Relaxed surfaces of B5HfTiNbSn (P-6m2)

Miller indices refer to the conventional cell with roughly a = 3.1 Å, c = 24.0 Å. A slab's termination, or an adsorbate's site, needn't be the most stable one. Unless it was free, the lattice is the bulk crystal's, which may come from another functional.

A (0001) slab (10 B, 2 Hf, 2 Nb, 2 Sn and 2 Ti atoms), relaxed in r2SCAN:
18
Lattice="3.1176 0 0 -1.5588 2.7 0 0 0 36.1471" pbc="T T F"
Sn 0 1.8 7.3
Nb 0 0 9.827
B 1.559 0.9 11.402
B 0 1.8 11.407
Ti 0 0 12.979
B 1.559 0.9 14.575
B 0 1.8 14.575
Hf 0 0 16.332
B 1.559 0.9 18.074
B 0 1.8 18.074
Hf 0 0 19.815
B 1.559 0.9 21.572
B 0 1.8 21.572
Ti 0 0 23.168
B 1.559 0.9 24.745
B 0 1.8 24.74
Nb 0 0 26.32
Sn 0 1.8 28.847

A (10-14) slab (50 B, 10 Hf, 10 Nb, 10 Sn and 10 Ti atoms), relaxed in r2SCAN with the first 33 atoms held:
90
Lattice="3.1176 0 0 0 26.3568 0 0 0 27.2083" pbc="T T F"
B 0 1.714 11.396
Sn 1.559 9.276 11.833
B 0 20.222 11.816
Ti 1.559 18.396 11.983
B 1.559 1.341 12.214
B 0 16.589 12.158
Hf 0 25.735 12.32
B 1.559 23.775 12.426
Nb 1.559 6.412 12.519
B 0 4.605 12.694
Sn 1.559 11.918 13.019
B 1.559 16.229 12.982
Nb 0 14.413 13.153
B 0 23.407 13.247
Hf 1.559 21.447 13.353
B 1.559 4.228 13.511
B 0 19.48 13.456
Ti 0 2.429 13.69
B 1.559 0.608 13.858
Sn 0 8.17 14.295
B 1.559 19.116 14.279
Ti 0 17.29 14.446
B 1.559 15.483 14.62
B 0 0.235 14.677
Hf 1.559 24.629 14.782
B 0 22.669 14.889
Nb 0 5.306 14.982
B 1.559 3.498 15.157
B 0 15.123 15.445
Sn 0 10.811 15.482
Nb 1.559 13.307 15.616
B 1.559 22.3 15.71
Hf 0 20.34 15.816
Sn 1.559 14.367 7.533
B 1.559 25.791 7.734
Nb 1.559 8.432 7.757
B 0 6.744 7.89
B 1.559 18.37 8.229
B 0 25.584 8.186
Nb 0 16.794 8.296
Hf 1.559 23.516 8.42
B 1.559 6.292 8.5
B 0 21.744 8.645
Sn 0 10.565 8.74
Ti 0 4.56 8.888
B 1.559 2.893 9.077
B 1.559 21.286 9.291
Ti 0 19.478 9.525
B 0 2.441 9.717
Hf 1.559 0.518 9.824
B 1.559 17.706 9.799
B 0 24.862 9.918
Nb 0 7.539 10.105
B 1.559 5.674 10.247
Sn 0 13.097 10.15
B 0 17.319 10.565
Nb 1.559 15.491 10.657
B 1.559 24.494 10.743
Hf 0 22.55 10.926
B 1.559 20.578 10.995
B 0 5.322 11.067
Ti 1.559 3.523 11.289
B 1.559 18.397 15.945
B 0 3.12 15.969
Ti 1.559 1.315 16.091
B 0 25.865 16.303
B 0 18.02 16.752
Ti 1.559 16.223 16.852
B 0 14.417 17.029
Sn 1.559 7.012 17.065
B 1.559 25.503 17.126
Hf 0 23.507 17.204
Nb 1.559 4.153 17.447
B 1.559 21.571 17.391
B 0 2.408 17.746
B 1.559 14.084 17.825
Nb 0 12.303 18.171
B 0 21.199 18.208
B 1.559 1.951 18.346
Sn 1.559 9.703 18.302
Hf 1.559 19.215 18.272
Ti 0 0.235 18.486
B 0 17.289 18.474
B 1.559 24.789 18.838
B 1.559 16.834 19.077
Ti 0 15.087 19.275
B 1.559 13.404 19.372
B 0 24.343 19.483
Hf 1.559 22.539 19.648
Sn 0 5.426 19.667

A (10-14) slab (50 B, 10 Hf, 10 Nb, 10 Sn and 10 Ti atoms), relaxed in r2SCAN with the first 33 atoms held:
90
Lattice="3.1176 0 0 0 26.3568 0 0 0 27.2083" pbc="T T F"
Hf 1.559 22.416 11.392
B 0 20.456 11.499
Nb 0 3.093 11.592
B 1.559 1.286 11.767
Sn 0 8.599 12.092
B 0 12.91 12.055
Nb 1.559 11.094 12.226
B 1.559 20.088 12.32
Hf 0 18.128 12.426
B 1.559 16.161 12.529
B 0 0.909 12.584
Ti 1.559 25.467 12.763
B 0 23.646 12.931
Sn 1.559 4.851 13.368
B 0 15.797 13.352
Ti 1.559 13.971 13.518
B 0 12.164 13.693
B 1.559 23.272 13.75
Hf 0 21.31 13.855
B 1.559 19.35 13.962
Nb 1.559 1.987 14.055
B 0 0.18 14.23
B 1.559 11.804 14.518
Sn 1.559 7.492 14.555
Nb 0 9.988 14.689
B 0 18.981 14.782
Hf 1.559 17.021 14.889
B 0 15.054 14.992
B 1.559 26.159 15.047
Ti 0 24.361 15.226
B 1.559 22.539 15.394
Sn 0 3.745 15.831
B 1.559 14.69 15.815
Hf 0 20.209 7.563
B 1.559 18.4 7.723
B 0 2.943 7.792
Ti 1.559 1.259 7.928
Sn 1.559 7.082 7.979
B 0 25.886 8.134
B 0 17.957 8.367
Ti 1.559 16.152 8.718
B 1.559 25.442 8.742
B 0 14.438 8.895
Hf 0 23.529 8.939
Nb 1.559 4.046 8.956
B 1.559 21.547 9.002
Sn 1.559 9.838 9.261
B 0 2.287 9.371
B 1.559 13.975 9.471
Nb 0 12.233 9.8
B 0 21.179 9.819
Hf 1.559 19.241 10.003
B 0 17.248 10.082
B 1.559 1.983 10.164
Ti 0 0.175 10.354
Sn 0 6.028 10.538
B 1.559 24.73 10.461
B 1.559 16.885 10.902
Ti 0 15.078 11.118
B 1.559 13.275 11.243
B 0 24.357 11.265
Ti 0 12.87 15.922
B 1.559 11.067 16.145
B 0 22.187 16.219
Hf 1.559 20.21 16.284
Nb 0 0.945 16.529
B 0 18.262 16.466
B 1.559 25.457 16.641
B 0 10.7 16.976
Nb 1.559 8.862 17.076
Sn 0 6.276 17.204
B 1.559 17.896 17.293
Hf 0 15.871 17.386
B 0 25.077 17.414
B 1.559 13.94 17.506
Ti 1.559 23.303 17.695
B 0 21.481 17.923
B 0 13.486 18.145
Ti 1.559 11.796 18.328
B 1.559 21.018 18.568
B 0 10.038 18.719
Hf 0 19.244 18.789
Sn 1.559 2.457 18.935
Nb 1.559 26 18.891
B 1.559 17.173 19.022
B 0 24.454 19.002
B 1.559 9.555 19.323
Nb 0 7.85 19.498
B 0 16.962 19.471
Sn 1.559 5.355 19.983

A (10-13) slab (50 B, 10 Hf, 10 Nb, 10 Sn and 10 Ti atoms), relaxed in r2SCAN with the first 52 atoms held:
90
Lattice="3.1176 0 0 1.5588 25.3703 0 0 0 30.8668" pbc="T T F"
B 3.118 23.359 11.846
Ti 3.118 17.962 11.927
B 1.559 4.871 12.265
B 1.559 16.181 12.276
Ti 3.118 3.098 12.617
Sn 3.118 8.871 12.663
B 1.559 23.072 12.698
B 1.559 1.302 12.962
Hf 3.118 21.131 12.994
B 3.118 15.902 13.132
B 1.559 19.184 13.288
Nb 1.559 14.112 13.479
Nb 3.118 6.087 13.624
Sn 3.118 11.615 13.587
B 3.118 1.01 13.813
B 1.559 4.305 13.974
B 3.118 18.901 14.142
Hf 3.118 24.437 14.108
B 1.559 22.497 14.404
Ti 1.559 17.1 14.485
B 3.118 4.009 14.823
B 3.118 15.319 14.835
Ti 1.559 2.236 15.176
Sn 1.559 8.009 15.221
B 3.118 22.21 15.257
B 3.118 0.44 15.521
Hf 1.559 20.269 15.553
B 1.559 15.04 15.691
B 3.118 18.322 15.847
Nb 3.118 13.25 16.037
Sn 1.559 10.753 16.146
Nb 1.559 5.225 16.183
B 1.559 0.148 16.372
B 3.118 3.443 16.532
B 1.559 18.039 16.701
Hf 1.559 23.575 16.667
Ti 3.118 16.238 17.044
B 3.118 21.635 16.963
B 1.559 3.147 17.382
B 1.559 14.457 17.394
Ti 3.118 1.374 17.735
Sn 3.118 7.147 17.78
B 1.559 21.348 17.816
Hf 3.118 19.407 18.112
B 3.118 24.948 18.079
B 3.118 14.178 18.249
B 1.559 17.46 18.405
Nb 1.559 12.388 18.596
Nb 3.118 4.363 18.741
Sn 3.118 9.891 18.704
B 1.559 24.656 18.93
B 1.559 2.581 19.091
Ti 3.118 4.694 7.697
B 1.559 3.095 7.98
B 3.118 2.681 8.645
Nb 3.118 7.659 8.577
B 1.559 5.956 8.922
Hf 1.559 0.764 8.998
B 1.559 24.339 9.346
Sn 1.559 9.877 9.377
B 3.118 5.677 9.757
B 3.118 23.911 10.038
Ti 1.559 3.934 10.138
Sn 1.559 12.63 10.329
B 3.118 2.12 10.4
Hf 1.559 21.984 10.443
B 3.118 20.129 10.8
Nb 1.559 6.979 11.072
Nb 3.118 14.87 11.084
B 1.559 1.832 11.24
B 3.118 5.169 11.453
B 1.559 19.735 11.503
Hf 1.559 25.288 11.578
Hf 3.118 22.763 19.226
B 3.118 17.202 19.268
Ti 1.559 15.391 19.538
B 3.118 2.37 19.645
B 1.559 20.797 19.62
B 3.118 13.6 19.947
B 3.118 20.369 20.319
Sn 1.559 6.127 20.6
Hf 1.559 18.577 20.679
B 1.559 13.314 20.788
B 3.118 16.655 21.023
Nb 3.118 11.469 21.16
Sn 1.559 8.96 21.585
B 1.559 16.244 21.676
Ti 3.118 14.608 22.033
B 1.559 12.785 22.551
B 3.118 12.607 23.036

A (10-12) slab (40 B, 8 Hf, 8 Nb, 8 Sn and 8 Ti atoms), relaxed in r2SCAN with the first 33 atoms held:
72
Lattice="3.1176 0 0 0 24.6415 0 0 0 28.0477" pbc="T T F"
B 1.559 19.85 11.766
Hf 0 0.519 12.036
B 0 16.57 11.951
B 1.559 5.508 12.234
Sn 0 9.528 12.214
Nb 1.559 14.825 12.482
B 1.559 23.261 12.532
B 0 19.657 12.645
Ti 0 3.782 12.769
Sn 0 12.353 12.849
Ti 1.559 17.902 13.173
B 1.559 2.031 13.298
B 0 23.064 13.41
Nb 0 6.858 13.46
B 0 16.166 13.705
Hf 1.559 21.165 13.906
B 1.559 5.123 13.992
B 0 1.829 14.175
B 0 19.258 14.4
B 1.559 15.978 14.586
Hf 1.559 24.569 14.67
Sn 1.559 8.936 14.849
B 0 4.916 14.868
Nb 0 14.233 15.116
B 0 22.669 15.166
B 1.559 19.066 15.279
Ti 1.559 3.19 15.403
Sn 1.559 11.761 15.483
Ti 0 17.31 15.807
B 0 1.439 15.932
B 1.559 22.472 16.044
Nb 1.559 6.267 16.094
B 1.559 15.575 16.34
Ti 0 4.872 7.703
B 1.559 3.306 8.147
Nb 0 7.929 8.284
B 0 2.961 8.843
B 1.559 6.25 8.787
Sn 1.559 10.213 8.926
Hf 1.559 1.098 9.399
B 0 6.059 9.648
Sn 1.559 13.099 9.582
B 0 23.971 9.935
Nb 0 15.441 9.954
Ti 1.559 4.363 10.213
B 0 2.589 10.658
Ti 0 18.45 10.711
B 1.559 23.622 10.661
Nb 1.559 7.487 10.812
B 1.559 16.768 11.103
Hf 0 21.802 11.29
B 0 5.727 11.396
B 1.559 2.386 11.521
Hf 0 20.588 16.505
B 1.559 1.156 16.737
B 0 4.518 16.683
B 1.559 18.715 17.049
B 1.559 4.384 17.22
B 0 15.333 17.199
Hf 0 24.019 17.281
Nb 1.559 13.528 17.742
Sn 0 8.185 17.785
B 0 18.523 17.925
B 1.559 22.14 17.874
Ti 1.559 16.728 18.366
Sn 0 11.097 18.45
B 0 21.808 18.601
B 0 14.895 18.991
Hf 1.559 20.1 19.159
B 1.559 14.836 19.529
B 0 18.141 19.738
B 1.559 17.95 20.212

A (10-10) slab (40 B, 8 Hf, 8 Nb, 8 Sn and 8 Ti atoms), relaxed in r2SCAN with the first 30 atoms held:
72
Lattice="3.1176 0 0 0 24.0426 0 0 0 25.7998" pbc="T T F"
B 0 0 11.1
B 0 3.496 11.1
B 0 6.665 11.1
Sn 0 10.574 11.1
Sn 0 13.469 11.1
B 0 17.377 11.1
B 0 20.546 11.1
B 1.559 0 12
B 1.559 3.491 12
B 1.559 6.656 12
B 1.559 17.387 12
B 1.559 20.551 12
Hf 0 1.744 12.9
Ti 0 5.089 12.9
Nb 0 8.242 12.9
Nb 0 15.8 12.9
Ti 0 18.954 12.9
Hf 0 22.298 12.9
B 1.559 0 13.8
B 1.559 3.496 13.8
B 1.559 6.665 13.8
Sn 1.559 10.574 13.8
Sn 1.559 13.469 13.8
B 1.559 17.377 13.8
B 1.559 20.546 13.8
B 0 0 14.7
B 0 3.491 14.7
B 0 6.656 14.7
B 0 17.387 14.7
B 0 20.551 14.7
Hf 0 1.792 7.58
Nb 0 8.266 7.743
Ti 0 18.936 7.736
Sn 1.559 10.675 7.932
Sn 1.559 13.668 7.984
B 1.559 0.203 8.428
B 1.559 3.393 8.465
B 1.559 6.723 8.482
B 1.559 17.434 8.497
B 1.559 20.347 8.494
B 0 0.041 9.233
B 0 3.498 9.271
B 0 6.589 9.259
B 0 17.292 9.256
B 0 20.534 9.29
Hf 1.559 22.319 10.118
Ti 1.559 5.074 10.224
Nb 1.559 8.305 10.229
Nb 1.559 15.781 10.211
Hf 1.559 1.752 10.27
Ti 1.559 18.943 10.311
Ti 1.559 5.092 15.487
Hf 1.559 22.294 15.528
Nb 1.559 8.261 15.619
Nb 1.559 15.739 15.565
Ti 1.559 18.97 15.57
Hf 1.559 1.723 15.678
B 0 3.502 16.505
B 0 6.725 16.529
B 0 17.466 16.524
B 0 20.553 16.528
B 0 24.002 16.569
Sn 0 10.435 16.874
Sn 0 13.402 17.007
B 1.559 3.686 17.301
B 1.559 6.594 17.295
B 1.559 17.347 17.307
B 1.559 20.663 17.337
B 1.559 23.842 17.376
Ti 0 5.095 18.062
Nb 0 15.909 18.142
Hf 0 22.251 18.221

A (10-11) slab (40 B, 8 Hf, 8 Nb, 8 Sn and 8 Ti atoms), relaxed in r2SCAN with the first 28 atoms held:
72
Lattice="3.1176 0 0 1.5588 24.1937 0 0 0 25.4229" pbc="T T F"
B 1.559 16.776 10.725
B 1.559 2.771 10.963
B 1.559 19.921 11.078
B 1.559 5.92 11.317
Nb 3.118 15.099 11.442
B 1.559 23.39 11.468
Sn 1.559 9.804 11.753
Ti 3.118 18.233 11.794
B 3.118 2.666 11.857
Sn 1.559 12.682 12.076
B 3.118 5.811 12.21
Hf 3.118 21.556 12.167
B 1.559 16.566 12.513
Hf 1.559 0.83 12.557
Ti 1.559 4.153 12.93
B 1.559 19.715 12.866
Nb 1.559 7.287 13.282
B 1.559 23.189 13.256
B 3.118 16.475 13.408
B 3.118 2.47 13.647
B 3.118 19.619 13.761
B 3.118 5.619 14
Nb 1.559 14.798 14.125
B 3.118 23.089 14.151
Sn 3.118 9.503 14.436
B 1.559 2.365 14.54
Ti 1.559 17.932 14.477
Sn 3.118 12.381 14.759
Ti 1.559 4.724 7.764
B 1.559 20.251 7.804
Nb 1.559 7.811 8.01
B 3.118 16.96 8.216
B 1.559 23.764 8.162
B 3.118 20.158 8.304
B 3.118 3.222 8.383
Sn 3.118 10.14 8.425
B 3.118 6.197 8.697
B 3.118 23.724 8.687
Nb 1.559 15.483 8.774
Sn 3.118 13.041 8.878
B 1.559 2.99 9.138
Ti 1.559 18.421 9.112
Hf 1.559 21.85 9.486
B 1.559 6.102 9.568
Hf 3.118 1.196 9.844
B 3.118 16.854 9.91
B 3.118 19.989 10.169
Ti 3.118 4.471 10.323
Nb 3.118 7.632 10.583
B 3.118 23.507 10.562
B 1.559 5.544 14.896
Hf 1.559 21.265 14.859
Hf 3.118 0.491 15.204
B 3.118 16.268 15.15
Ti 3.118 3.826 15.588
B 3.118 19.421 15.575
Nb 3.118 7.098 15.993
B 1.559 16.169 16.004
B 3.118 22.893 15.97
B 1.559 2.142 16.366
B 1.559 19.341 16.458
B 1.559 5.346 16.718
Nb 3.118 14.583 16.891
B 1.559 22.789 16.864
Ti 3.118 17.539 17.1
B 3.118 1.943 17.153
B 3.118 5.294 17.248
Sn 1.559 9.158 17.462
Hf 3.118 20.968 17.467
Sn 1.559 12.126 17.704
B 1.559 16.012 17.692
Hf 1.559 0.281 17.846
